Relaxed structures from a DFT study of these cases:
- tricarbonyl(1,3-cyclohexadiene)ruthenium adsorbed on a full inhibitor layer of acetic acid (bound by AcOH + NH2* → C2H3O2* + NH3; 4.3 per nm²) on amorphous Si3N4 with 4.3 NH2 and 4.3 NH per nm²
- the reaction Ru(chd)(CO)3 → Ru(chd)(CO)2* + CO (Ru(chd)(CO)3 = tricarbonyl(1,3-cyclohexadiene)ruthenium) at a full inhibitor layer of acetic acid (bound by AcOH + NH2* → C2H3O2* + NH3; 4.3 per nm²) on amorphous Si3N4 with 4.3 NH2 and 4.3 NH per nm²
- the reaction Ru(chd)(CO)3 → RuC9H8O3(NH2)* (in which the surface's Si-N bond parts, with what it took from the surface in brackets; Ru(chd)(CO)3 = tricarbonyl(1,3-cyclohexadiene)ruthenium) at a full inhibitor layer of acetic acid (bound by AcOH + NH2* → C2H3O2* + NH3; 4.3 per nm²) on amorphous Si3N4 with 4.3 NH2 and 4.3 NH per nm²
- the reaction [C2H3O2]* + Ru(chd)(CO)3 → [C2H3O2]Ru(chd)(CO)2* + CO (Ru(chd)(CO)3 = tricarbonyl(1,3-cyclohexadiene)ruthenium) at a full inhibitor layer of acetic acid (bound by AcOH + NH2* → C2H3O2* + NH3; 4.3 per nm²) on amorphous Si3N4 with 4.3 NH2 and 4.3 NH per nm²
- tricarbonyl(1,3-cyclohexadiene)ruthenium adsorbed on a full inhibitor layer of acetic acid (bound by AcOH + NH2* → C2H3O2* + NH3; 4.3 per nm²), less one molecule per cell, on amorphous Si3N4 with 4.3 NH2 and 4.3 NH per nm²
- the reaction Ru(chd)(CO)3 → RuC9H8O3(NH2)* (in which the surface's Si-N bond parts, with what it took from the surface in brackets; Ru(chd)(CO)3 = tricarbonyl(1,3-cyclohexadiene)ruthenium) at a full inhibitor layer of acetic acid (bound by AcOH + NH2* → C2H3O2* + NH3; 4.3 per nm²), less one molecule per cell, on amorphous Si3N4 with 4.3 NH2 and 4.3 NH per nm²
- the reaction Ru(chd)(CO)3 → Ru(chd)(CO)2* + CO (Ru(chd)(CO)3 = tricarbonyl(1,3-cyclohexadiene)ruthenium) at a full inhibitor layer of acetic acid (bound by AcOH + NH2* → C2H3O2* + NH3; 4.3 per nm²), less one molecule per cell, on amorphous Si3N4 with 4.3 NH2 and 4.3 NH per nm²
- the reaction [C2H3O2]* + Ru(chd)(CO)3 → [C2H3O2]Ru(chd)(CO)2* + CO (Ru(chd)(CO)3 = tricarbonyl(1,3-cyclohexadiene)ruthenium) at a full inhibitor layer of acetic acid (bound by AcOH + NH2* → C2H3O2* + NH3; 4.3 per nm²), less one molecule per cell, on amorphous Si3N4 with 4.3 NH2 and 4.3 NH per nm²

They can include metastable forms and reference structures, such as a clean host or a free molecule. Learned potentials proposed many of the starting structures, and made any amorphous part.

A slab (C19H41N41O13RuSi31), relaxed in r2SCAN+rVV10 with the first 39 atoms held:
146
Lattice="10.7284 0 0 0.5929 10.8538 0 0 0 27.5" pbc="T T F"
H 2.188 4.547 6
H 5.754 2.33 6.18
H 10.494 4.261 6.169
H 3.997 7.335 6.398
H 6.981 8.052 6.417
H 3.483 2.948 6.589
H 6.258 10.457 6.727
H 5.228 4.859 6.786
Si 1.007 4.577 6.898
H 1.956 8.568 7.009
H 10.335 1.802 7.178
N 3.734 6.919 7.282
Si 5.192 1.868 7.478
N 3.711 2.662 7.536
N 8.811 6.255 7.483
H 2.967 10.382 7.474
N 5.474 0.144 7.553
H 8.732 0.884 7.605
H 11.187 8.916 7.608
N 0.959 6.191 7.706
Si 7.428 7.49 7.714
N 8.138 0.096 7.828
Si 4.791 5.75 7.882
Si 2.231 7.385 7.867
N 10.335 8.554 8.019
N 1.193 3.546 8.275
Si 10.277 6.88 8.401
N 3.258 10.443 8.433
Si 10.619 2.415 8.501
N 6.178 6.616 8.522
Si 6.697 0.455 8.707
N 6.376 2.136 8.839
Si 2.889 3.427 8.774
Si 9.291 9.658 8.783
Si 8.696 4.95 8.914
N 7.897 8.588 8.904
N 9.094 3.269 8.985
N 3.942 4.813 9.137
N 2.371 7.853 9.543
Si 2.256 0.793 9.619
N 0.532 1.143 9.582
Si 3.48 9.26 9.634
Si 7.493 3.038 9.837
N 9.802 5.959 9.79
N 7.269 4.744 9.879
N 3.081 2.261 9.989
N 4.972 8.629 10.015
Si 6.628 8.917 10.027
Si 6.416 6.198 10.208
N 7.104 10.526 10.345
N 9.647 10.495 10.32
Si 3.935 5.087 10.831
N 3.406 10.555 10.809
Si 10.515 0.258 10.916
Si 1.966 7.064 11.104
N 7.046 7.585 11.064
N 5.01 6.29 11.241
N 2.301 5.334 11.266
N 7.776 2.504 11.474
Si 10.037 5.74 11.454
Si 8.422 10.281 11.512
Si 3.67 2.453 11.603
N 4.668 3.792 11.631
Si 4.7 7.941 11.639
N 0.948 9.684 11.656
N 10.521 4.097 11.808
N 0.385 7.048 11.755
N 4.746 1.256 12.163
N 3.028 7.992 12.15
N 10.467 1.356 12.305
Si 9.426 2.763 12.273
Si 1.447 4.231 12.327
Si 4.372 10.707 12.256
N 8.96 8.815 12.377
Si 6.446 1.709 12.494
N 2.222 2.694 12.55
N 8.727 5.997 12.517
Si 7.922 7.465 12.49
Si 10.639 8.549 12.452
H 4.901 4.099 12.574
N 5.246 9.281 12.603
N 7.315 0.301 12.855
Si 2.138 9.357 12.866
Si 1.285 1.393 13.214
H 8.527 5.341 13.265
N 2.933 10.836 13.309
H 5.8 9.247 13.445
H 7.78 0.245 13.755
O 9.075 3.216 13.828
O 1.339 4.967 13.845
O 6.924 7.555 13.825
O 6.27 2.684 13.851
N 0.864 8.775 13.92
O 3.559 5.101 14.132
C 2.433 5.31 14.539
H 0.99 8.014 14.577
O 0.888 1.799 14.762
O 7.075 5.544 14.818
C 6.588 6.645 14.771
H 8.437 9.159 14.876
C 5.741 2.139 14.977
C 8.949 2.646 15.047
O 5.497 0.955 15.064
O 8.6 1.501 15.205
H 4.723 7.573 15.152
H 9.595 7.006 15.347
H 4.781 3.884 15.673
C 5.578 7.198 15.717
C 1.771 2.016 15.793
C 2.142 6.009 15.826
H 2.538 7.025 15.773
H 3.468 0.757 15.86
H 8.754 4.549 15.946
C 8.63 8.844 15.894
C 5.492 3.143 16.047
C 9.278 3.613 16.131
H 10.352 3.814 16.091
H 1.079 6.039 16.05
H 2.54 10.747 16.109
O 1.912 3.127 16.23
C 9.322 7.635 16.193
H 6.01 8.048 16.249
C 2.48 0.816 16.326
H 6.41 3.686 16.265
H 5.256 6.435 16.419
H 2.668 5.501 16.633
Ru 10.549 9.431 16.78
H 7.98 10.723 16.786
H 5.101 2.649 16.933
C 8.416 9.747 16.954
H 9.024 3.199 17.103
H 8.079 6.307 17.34
C 10.396 0.267 17.437
H 2.612 0.951 17.397
C 8.994 6.899 17.481
C 1.237 8.556 17.644
H 9.786 6.181 17.703
O 10.575 1.284 17.952
C 9.003 9.308 18.207
C 5.4 9.934 18.152
O 1.973 8.007 18.347
C 8.813 7.878 18.654
O 5.668 10.836 18.771
H 9.019 10.037 19.012
H 7.815 7.773 19.099
H 9.527 7.659 19.452

A slab (C10H33N41O10Si31), relaxed in r2SCAN+rVV10 with the first 39 atoms held:
125
Lattice="10.7284 0 0 0.5929 10.8538 0 0 0 25" pbc="T T F"
H 2.188 4.547 6
H 5.754 2.33 6.18
H 10.494 4.261 6.169
H 3.997 7.335 6.398
H 6.981 8.052 6.418
H 3.483 2.948 6.589
H 6.258 10.457 6.727
H 5.228 4.859 6.786
Si 1.007 4.577 6.898
H 1.956 8.568 7.009
H 10.335 1.802 7.179
N 3.734 6.919 7.282
Si 5.192 1.868 7.478
N 3.711 2.662 7.536
N 8.811 6.255 7.483
H 2.967 10.382 7.474
N 5.474 0.144 7.553
H 8.732 0.884 7.606
H 11.187 8.916 7.608
N 0.959 6.191 7.706
Si 7.428 7.49 7.714
N 8.138 0.096 7.828
Si 4.791 5.75 7.882
Si 2.231 7.385 7.867
N 10.335 8.554 8.019
N 1.193 3.546 8.275
Si 10.277 6.88 8.401
N 3.258 10.443 8.433
Si 10.619 2.415 8.501
N 6.178 6.616 8.522
Si 6.697 0.455 8.707
N 6.376 2.136 8.839
Si 2.889 3.427 8.774
Si 9.291 9.658 8.783
Si 8.696 4.95 8.914
N 7.897 8.588 8.904
N 9.094 3.269 8.985
N 3.942 4.813 9.137
N 2.371 7.853 9.543
Si 2.262 0.793 9.617
N 0.539 1.147 9.575
Si 3.482 9.259 9.635
Si 7.492 3.038 9.841
N 9.795 5.962 9.791
N 7.27 4.746 9.883
N 3.08 2.264 9.989
N 4.976 8.627 10.005
Si 6.629 8.923 10.026
Si 6.417 6.201 10.214
N 7.103 10.53 10.34
N 9.645 10.52 10.309
Si 3.934 5.086 10.831
N 3.415 10.557 10.808
Si 10.518 0.264 10.901
Si 1.974 7.065 11.101
N 7.023 7.601 11.096
N 5.01 6.286 11.241
N 2.301 5.332 11.272
N 7.77 2.503 11.482
Si 10.033 5.746 11.454
Si 8.425 10.297 11.504
Si 3.668 2.453 11.601
N 4.663 3.794 11.637
Si 4.72 7.943 11.636
N 0.966 9.686 11.615
N 0.391 7.044 11.745
N 10.508 4.102 11.822
N 3.043 7.999 12.133
N 4.748 1.258 12.151
N 10.465 1.358 12.29
Si 9.418 2.76 12.28
Si 1.44 4.23 12.327
N 8.987 8.832 12.335
Si 4.375 10.71 12.261
Si 10.658 8.559 12.424
Si 6.438 1.707 12.504
N 2.22 2.699 12.549
N 8.716 6.007 12.517
Si 7.949 7.497 12.501
H 4.904 4.102 12.577
N 5.227 9.279 12.626
Si 2.147 9.362 12.84
N 7.289 0.286 12.859
Si 1.281 1.392 13.199
H 8.607 5.406 13.327
H 5.93 9.307 13.348
N 2.93 10.845 13.304
H 7.767 0.219 13.753
O 6.262 2.682 13.859
O 9.067 3.172 13.852
O 1.312 4.946 13.859
O 7.039 7.667 13.89
N 0.877 8.785 13.872
O 3.516 5.222 14.179
C 2.372 5.348 14.567
H 0.98 8.078 14.585
O 0.851 1.79 14.739
C 6.738 6.825 14.903
O 5.26 1.039 15.04
C 5.629 2.188 14.964
C 8.972 2.545 15.048
O 7.304 5.775 15.073
H 4.733 7.419 15.13
O 8.632 1.395 15.173
H 4.82 4.025 15.619
C 5.633 7.369 15.748
H 2.816 0.099 15.948
C 1.629 1.822 15.861
C 2.01 5.971 15.882
C 5.446 3.223 16.018
H 10.353 3.799 16.039
H 0.938 6.138 15.972
H 2.56 6.904 16.007
H 8.684 4.344 16.133
H 5.872 8.386 16.066
C 9.323 3.462 16.172
O 1.992 2.874 16.318
H 6.406 3.675 16.266
H 1.701 10.641 16.272
C 1.926 0.483 16.453
H 5.456 6.722 16.602
H 2.324 5.285 16.669
H 4.977 2.778 16.891
H 9.215 2.945 17.121
H 2.14 0.592 17.513

A slab (C19H41N41O13RuSi31), relaxed in r2SCAN+rVV10 with the first 39 atoms held:
146
Lattice="10.7284 0 0 0.5929 10.8538 0 0 0 27.5" pbc="T T F"
H 2.188 4.547 6
H 5.754 2.33 6.18
H 10.494 4.261 6.169
H 3.997 7.335 6.398
H 6.981 8.052 6.417
H 3.483 2.948 6.589
H 6.258 10.457 6.727
H 5.228 4.859 6.786
Si 1.007 4.577 6.898
H 1.956 8.568 7.009
H 10.335 1.802 7.178
N 3.734 6.919 7.282
Si 5.192 1.868 7.478
N 3.711 2.662 7.536
N 8.811 6.255 7.483
H 2.967 10.382 7.474
N 5.474 0.144 7.553
H 8.732 0.884 7.605
H 11.187 8.916 7.608
N 0.959 6.191 7.706
Si 7.428 7.49 7.714
N 8.138 0.096 7.828
Si 4.791 5.75 7.882
Si 2.231 7.385 7.867
N 10.335 8.554 8.019
N 1.193 3.546 8.275
Si 10.277 6.88 8.401
N 3.258 10.443 8.433
Si 10.619 2.415 8.501
N 6.178 6.616 8.522
Si 6.697 0.455 8.707
N 6.376 2.136 8.839
Si 2.889 3.427 8.774
Si 9.291 9.658 8.783
Si 8.696 4.95 8.914
N 7.897 8.588 8.904
N 9.094 3.269 8.985
N 3.942 4.813 9.137
N 2.371 7.853 9.543
Si 2.244 0.795 9.616
N 0.53 1.132 9.609
Si 3.468 9.263 9.631
Si 7.495 3.037 9.839
N 9.799 5.976 9.803
N 7.267 4.744 9.875
N 3.08 2.259 9.983
N 4.969 8.657 9.982
Si 6.62 8.927 10.004
Si 6.385 6.181 10.201
N 7.122 10.533 10.315
N 9.714 10.464 10.331
Si 3.907 5.089 10.826
N 3.361 10.547 10.813
Si 10.547 0.24 11.004
Si 1.975 7.09 11.121
N 6.928 7.596 11.087
N 4.976 6.287 11.214
N 2.281 5.357 11.265
N 7.795 2.508 11.472
Si 10.033 5.759 11.472
Si 8.422 10.297 11.47
Si 3.681 2.469 11.589
N 4.673 3.808 11.611
Si 4.758 7.949 11.612
N 0.398 7.068 11.802
N 10.518 4.129 11.851
N 0.895 9.692 12.002
N 4.778 1.271 12.107
N 3.065 8.021 12.117
N 8.876 8.794 12.2
Si 4.396 10.738 12.228
N 10.502 1.393 12.319
Si 9.439 2.779 12.298
Si 1.454 4.258 12.349
Si 6.468 1.715 12.485
N 2.244 2.73 12.546
N 8.686 6.014 12.5
Si 7.865 7.476 12.477
Si 10.507 8.505 12.497
H 4.891 4.116 12.558
N 5.237 9.303 12.601
N 7.324 0.294 12.828
Si 2.291 9.36 12.958
Si 1.327 1.433 13.229
N 2.406 0.058 13.288
H 8.564 5.404 13.304
H 5.896 9.325 13.363
H 7.782 0.218 13.732
O 6.283 2.691 13.835
O 9.068 3.184 13.86
O 1.385 4.958 13.881
O 7.01 7.672 13.89
O 3.616 5.064 14.07
N 10.457 8.462 14.261
O 1.902 8.772 14.484
C 2.513 5.225 14.561
H 9.545 8.474 14.695
O 0.903 1.821 14.766
C 5.729 2.131 14.948
C 6.654 6.8 14.88
O 5.467 0.951 14.999
C 8.936 2.526 15.046
O 7.165 5.717 14.985
O 8.655 1.356 15.119
C 0.721 8.668 15.131
H 4.686 7.506 15.159
H 4.736 3.84 15.667
H 3.454 0.8 15.818
C 5.594 7.376 15.753
C 1.701 1.981 15.88
C 2.294 5.774 15.922
H 2.553 6.83 15.894
C 5.476 3.121 16.028
H 2.578 10.718 16.038
H 8.594 4.351 16.066
H 5.887 8.365 16.108
H 8.404 8.64 16.086
C 9.169 3.436 16.199
H 6.377 3.698 16.231
H 10.23 3.702 16.208
H 1.264 5.668 16.243
C 2.48 0.79 16.312
H 9.622 6.441 16.348
O 1.706 3.042 16.442
H 2.959 5.277 16.625
H 5.39 6.716 16.591
H 5.119 2.615 16.92
C 8.929 8.441 17.02
H 8.918 2.935 17.128
C 9.611 7.187 17.136
Ru 11.142 8.761 17.157
H 2.637 0.849 17.388
C 11.021 10.618 17.459
C 2.24 8.611 17.555
O 10.316 0.873 17.752
O 3.359 8.542 17.838
H 8.023 10.093 18.028
C 8.235 9.041 18.228
C 10.399 7.044 18.305
H 7.262 8.552 18.369
H 11.032 6.177 18.454
C 10.397 8.176 19.181
C 9.095 8.885 19.491
H 9.314 9.862 19.926
H 11.113 8.151 19.996
H 8.549 8.322 20.258

A slab (C19H41N41O13RuSi31), relaxed in r2SCAN+rVV10 with the first 39 atoms held:
146
Lattice="10.7284 0 0 0.5929 10.8538 0 0 0 27.5" pbc="T T F"
H 2.188 4.547 6
H 5.754 2.33 6.18
H 10.494 4.261 6.169
H 3.997 7.335 6.398
H 6.981 8.052 6.417
H 3.483 2.948 6.589
H 6.258 10.457 6.727
H 5.228 4.859 6.786
Si 1.007 4.577 6.898
H 1.956 8.568 7.009
H 10.335 1.802 7.178
N 3.734 6.919 7.282
Si 5.192 1.868 7.478
N 3.711 2.662 7.536
N 8.811 6.255 7.483
H 2.967 10.382 7.474
N 5.474 0.144 7.553
H 8.732 0.884 7.605
H 11.187 8.916 7.608
N 0.959 6.191 7.706
Si 7.428 7.49 7.714
N 8.138 0.096 7.828
Si 4.791 5.75 7.882
Si 2.231 7.385 7.867
N 10.335 8.554 8.019
N 1.193 3.546 8.275
Si 10.277 6.88 8.401
N 3.258 10.443 8.433
Si 10.619 2.415 8.501
N 6.178 6.616 8.522
Si 6.697 0.455 8.707
N 6.376 2.136 8.839
Si 2.889 3.427 8.774
Si 9.291 9.658 8.783
Si 8.696 4.95 8.914
N 7.897 8.588 8.904
N 9.094 3.269 8.985
N 3.942 4.813 9.137
N 2.371 7.853 9.543
Si 2.243 0.795 9.616
N 0.528 1.131 9.609
Si 3.47 9.263 9.63
Si 7.496 3.037 9.838
N 9.799 5.974 9.802
N 7.266 4.743 9.873
N 3.079 2.259 9.983
N 4.97 8.657 9.988
Si 6.623 8.924 10.008
Si 6.387 6.181 10.2
N 7.123 10.532 10.316
N 9.714 10.458 10.335
Si 3.908 5.092 10.826
N 3.361 10.546 10.813
Si 10.545 0.238 11.006
Si 1.971 7.09 11.121
N 6.947 7.586 11.077
N 4.977 6.291 11.215
N 2.281 5.358 11.264
N 7.796 2.509 11.471
Si 10.032 5.758 11.471
Si 8.421 10.296 11.475
Si 3.682 2.47 11.589
N 4.673 3.81 11.61
Si 4.744 7.949 11.613
N 10.52 4.129 11.85
N 0.394 7.07 11.798
N 0.892 9.694 12.009
N 4.781 1.273 12.104
N 3.058 8.019 12.122
N 8.871 8.798 12.217
Si 4.4 10.738 12.225
N 10.505 1.394 12.319
Si 9.44 2.779 12.297
Si 1.455 4.259 12.349
Si 6.47 1.719 12.486
N 2.246 2.731 12.547
N 8.689 6.013 12.504
Si 7.862 7.472 12.478
Si 10.504 8.504 12.501
H 4.891 4.117 12.557
N 5.247 9.303 12.59
N 7.33 0.303 12.83
Si 2.289 9.362 12.962
Si 1.33 1.432 13.229
N 2.412 0.057 13.287
H 8.571 5.404 13.309
H 5.846 9.297 13.402
H 7.771 0.211 13.74
O 6.282 2.699 13.832
O 9.07 3.186 13.859
O 1.387 4.958 13.881
O 6.992 7.655 13.886
O 3.619 5.072 14.063
N 10.462 8.448 14.264
O 1.903 8.78 14.491
C 2.517 5.229 14.558
H 9.549 8.452 14.697
O 0.907 1.81 14.768
C 5.724 2.143 14.945
C 6.657 6.783 14.883
O 5.457 0.964 14.996
O 7.184 5.707 14.991
O 8.645 1.374 15.136
C 8.947 2.537 15.051
C 0.722 8.664 15.136
H 4.692 7.5 15.173
H 4.831 3.921 15.643
H 3.46 0.775 15.838
C 5.6 7.35 15.764
C 1.719 1.97 15.874
C 2.3 5.777 15.919
H 2.56 6.834 15.89
C 5.483 3.133 16.027
H 2.572 10.702 16.034
H 8.609 4.354 16.082
H 5.903 8.329 16.139
H 8.403 8.663 16.075
C 9.211 3.454 16.193
H 10.264 3.746 16.156
H 1.272 5.671 16.244
C 2.477 0.769 16.317
H 6.419 3.621 16.298
O 1.751 3.038 16.421
H 9.601 6.451 16.352
H 2.968 5.281 16.621
H 5.391 6.678 16.591
H 5.037 2.642 16.887
C 8.921 8.461 17.013
H 9.009 2.95 17.133
C 9.592 7.201 17.136
Ru 11.132 8.767 17.162
H 2.619 0.825 17.394
C 11.027 10.625 17.461
C 2.229 8.603 17.562
O 10.338 0.882 17.753
O 3.349 8.529 17.844
H 8.001 10.111 18.013
C 8.216 9.06 18.216
C 10.371 7.057 18.311
H 7.246 8.566 18.352
H 10.996 6.185 18.469
C 10.373 8.197 19.179
C 9.071 8.909 19.483
H 9.291 9.888 19.914
H 11.084 8.172 19.999
H 8.52 8.352 20.251

A slab (C10H33N41O10Si31), relaxed in r2SCAN+rVV10 with the first 39 atoms held:
125
Lattice="10.7284 0 0 0.5929 10.8538 0 0 0 25" pbc="T T F"
H 2.188 4.547 6
H 5.754 2.33 6.18
H 10.494 4.261 6.169
H 3.997 7.335 6.398
H 6.981 8.052 6.418
H 3.483 2.948 6.589
H 6.258 10.457 6.727
H 5.228 4.859 6.786
Si 1.007 4.577 6.898
H 1.956 8.568 7.009
H 10.335 1.802 7.179
N 3.734 6.919 7.282
Si 5.192 1.868 7.478
N 3.711 2.662 7.536
N 8.811 6.255 7.483
H 2.967 10.382 7.474
N 5.474 0.144 7.553
H 8.732 0.884 7.606
H 11.187 8.916 7.608
N 0.959 6.191 7.706
Si 7.428 7.49 7.714
N 8.138 0.096 7.828
Si 4.791 5.75 7.882
Si 2.231 7.385 7.867
N 10.335 8.554 8.019
N 1.193 3.546 8.275
Si 10.277 6.88 8.401
N 3.258 10.443 8.433
Si 10.619 2.415 8.501
N 6.178 6.616 8.522
Si 6.697 0.455 8.707
N 6.376 2.136 8.839
Si 2.889 3.427 8.774
Si 9.291 9.658 8.783
Si 8.696 4.95 8.914
N 7.897 8.588 8.904
N 9.094 3.269 8.985
N 3.942 4.813 9.137
N 2.371 7.853 9.543
Si 2.259 0.793 9.616
N 0.536 1.144 9.575
Si 3.485 9.259 9.635
Si 7.493 3.038 9.838
N 9.797 5.961 9.79
N 7.269 4.744 9.878
N 3.08 2.264 9.988
N 4.979 8.629 10.017
Si 6.634 8.918 10.033
Si 6.419 6.199 10.213
N 7.105 10.529 10.344
N 9.642 10.51 10.317
Si 3.932 5.092 10.829
N 3.418 10.558 10.807
Si 10.515 0.262 10.905
Si 1.969 7.068 11.104
N 7.046 7.587 11.084
N 5.011 6.29 11.237
N 2.301 5.337 11.276
N 7.774 2.505 11.478
Si 10.033 5.748 11.451
Si 8.42 10.296 11.516
Si 3.668 2.456 11.599
N 4.659 3.799 11.635
Si 4.707 7.941 11.64
N 0.963 9.687 11.623
N 10.515 4.106 11.827
N 0.386 7.049 11.75
N 4.751 1.263 12.147
N 3.036 7.997 12.139
N 10.467 1.36 12.291
Si 9.422 2.765 12.278
Si 1.446 4.233 12.333
Si 4.383 10.712 12.253
Si 10.652 8.562 12.438
N 8.977 8.834 12.365
Si 6.442 1.715 12.494
N 8.705 5.989 12.506
Si 7.943 7.488 12.502
N 2.222 2.699 12.55
H 4.894 4.108 12.576
N 5.252 9.284 12.602
Si 2.147 9.364 12.845
N 7.291 0.3 12.866
Si 1.286 1.392 13.201
N 2.939 10.845 13.304
H 8.764 5.481 13.382
H 5.784 9.237 13.457
H 7.776 0.243 13.757
O 6.271 2.714 13.838
O 9.068 3.179 13.852
O 1.326 4.943 13.865
O 6.949 7.559 13.853
N 0.878 8.792 13.88
O 3.529 5.205 14.213
C 2.381 5.342 14.585
H 0.974 8.095 14.603
O 0.851 1.797 14.737
C 5.62 2.268 14.948
C 8.96 2.557 15.048
O 5.201 1.141 15.054
C 7.166 7.061 15.088
O 8.624 1.406 15.176
O 8.201 6.528 15.408
H 5.103 6.793 15.491
H 5.528 4.314 15.588
C 1.59 1.776 15.884
C 1.998 5.961 15.894
H 0.956 6.277 15.905
H 2.775 0.053 15.963
C 5.519 3.314 16.011
C 5.972 7.255 15.967
H 10.313 3.831 16.052
H 8.649 4.369 16.124
H 2.665 6.792 16.12
H 5.766 8.324 16.063
C 9.285 3.484 16.171
H 1.647 10.579 16.181
C 1.858 0.414 16.434
O 1.945 2.807 16.393
H 4.611 3.149 16.588
H 6.38 3.197 16.675
H 2.127 5.197 16.662
H 6.148 6.821 16.947
H 9.17 2.971 17.122
H 2.014 0.48 17.508

A slab (C19H41N41O13RuSi31), relaxed in r2SCAN+rVV10 with the first 39 atoms held:
146
Lattice="10.7284 0 0 0.5929 10.8538 0 0 0 27.5" pbc="T T F"
H 2.188 4.547 6
H 5.754 2.33 6.18
H 10.494 4.261 6.169
H 3.997 7.335 6.398
H 6.981 8.052 6.417
H 3.483 2.948 6.589
H 6.258 10.457 6.727
H 5.228 4.859 6.786
Si 1.007 4.577 6.898
H 1.956 8.568 7.009
H 10.335 1.802 7.178
N 3.734 6.919 7.282
Si 5.192 1.868 7.478
N 3.711 2.662 7.536
N 8.811 6.255 7.483
H 2.967 10.382 7.474
N 5.474 0.144 7.553
H 8.732 0.884 7.605
H 11.187 8.916 7.608
N 0.959 6.191 7.706
Si 7.428 7.49 7.714
N 8.138 0.096 7.828
Si 4.791 5.75 7.882
Si 2.231 7.385 7.867
N 10.335 8.554 8.019
N 1.193 3.546 8.275
Si 10.277 6.88 8.401
N 3.258 10.443 8.433
Si 10.619 2.415 8.501
N 6.178 6.616 8.522
Si 6.697 0.455 8.707
N 6.376 2.136 8.839
Si 2.889 3.427 8.774
Si 9.291 9.658 8.783
Si 8.696 4.95 8.914
N 7.897 8.588 8.904
N 9.094 3.269 8.985
N 3.942 4.813 9.137
N 2.371 7.853 9.543
Si 2.253 0.793 9.617
N 0.53 1.144 9.58
Si 3.48 9.26 9.639
Si 7.49 3.036 9.838
N 9.795 5.966 9.786
N 7.273 4.746 9.889
N 3.076 2.264 9.991
N 4.979 8.634 10.001
Si 6.628 8.926 10.016
Si 6.411 6.202 10.211
N 7.106 10.53 10.349
N 9.645 10.5 10.32
Si 3.933 5.087 10.831
N 3.398 10.561 10.811
Si 10.514 0.261 10.914
Si 1.988 7.076 11.109
N 7.009 7.61 11.095
N 5.007 6.288 11.232
N 2.309 5.341 11.29
Si 10.053 5.746 11.441
N 7.766 2.478 11.468
Si 8.428 10.288 11.515
Si 3.659 2.451 11.608
N 4.657 3.791 11.638
Si 4.75 7.952 11.645
N 0.949 9.684 11.642
N 0.396 7.05 11.736
N 10.522 4.097 11.78
N 3.063 8.017 12.132
N 4.738 1.254 12.17
N 10.448 1.361 12.299
Si 9.418 2.771 12.263
Si 1.439 4.229 12.328
Si 4.345 10.714 12.27
Si 10.649 8.545 12.45
N 8.964 8.817 12.377
Si 6.436 1.708 12.504
N 8.742 6.007 12.512
Si 7.933 7.471 12.502
N 2.211 2.693 12.556
H 4.892 4.096 12.58
N 5.208 9.292 12.669
N 7.291 0.287 12.875
Si 2.143 9.356 12.853
H 6.119 9.496 13.056
Si 1.264 1.398 13.222
H 8.599 5.313 13.235
N 2.909 10.848 13.313
O 6.82 7.392 13.743
H 7.672 0.099 13.798
O 6.264 2.732 13.829
O 9.021 3.323 13.771
O 1.274 4.934 13.859
N 0.894 8.749 13.878
O 3.472 5.045 14.278
C 2.327 5.255 14.627
H 0.991 8.078 14.624
O 0.77 1.836 14.725
C 5.713 2.234 14.97
O 5.402 1.07 15.073
C 8.833 2.971 15.065
H 4.842 6.662 15.117
C 6.759 7.573 15.061
H 4.851 8.413 15.27
O 8.511 1.862 15.399
C 5.368 7.499 15.58
H 5.608 4.265 15.675
O 7.766 7.775 15.716
C 9.904 10.163 15.65
H 3.224 0.926 15.807
H 9.991 4.595 15.774
H 8.252 4.894 15.751
C 1.937 5.852 15.94
H 0.978 6.365 15.889
C 1.349 1.926 15.961
C 9.019 4.144 15.969
C 5.567 3.248 16.055
H 2.456 10.71 16.083
C 2.28 0.825 16.349
H 2.716 6.515 16.309
O 10.694 10.4 16.422
H 4.627 3.082 16.581
O 1.066 2.859 16.662
H 1.813 5.029 16.651
H 5.375 7.423 16.666
H 6.374 3.092 16.774
H 8.947 3.841 17.009
H 7.946 10.851 16.997
H 5.688 9.919 17.271
H 2.467 0.888 17.418
C 7.749 10.312 17.917
Ru 7.826 8.054 17.984
C 9.697 7.859 18.072
C 6.433 9.785 18.05
C 7.387 6.27 18.335
O 10.834 7.765 18.257
O 7.075 5.181 18.574
H 8.953 0.034 18.922
C 6.204 8.928 19.144
C 8.48 10.814 19.146
H 5.251 8.435 19.303
H 7.551 0.979 19.374
C 7.388 8.697 19.954
C 8.237 9.888 20.35
H 7.296 7.935 20.722
H 9.186 9.524 20.752
H 7.745 10.431 21.166
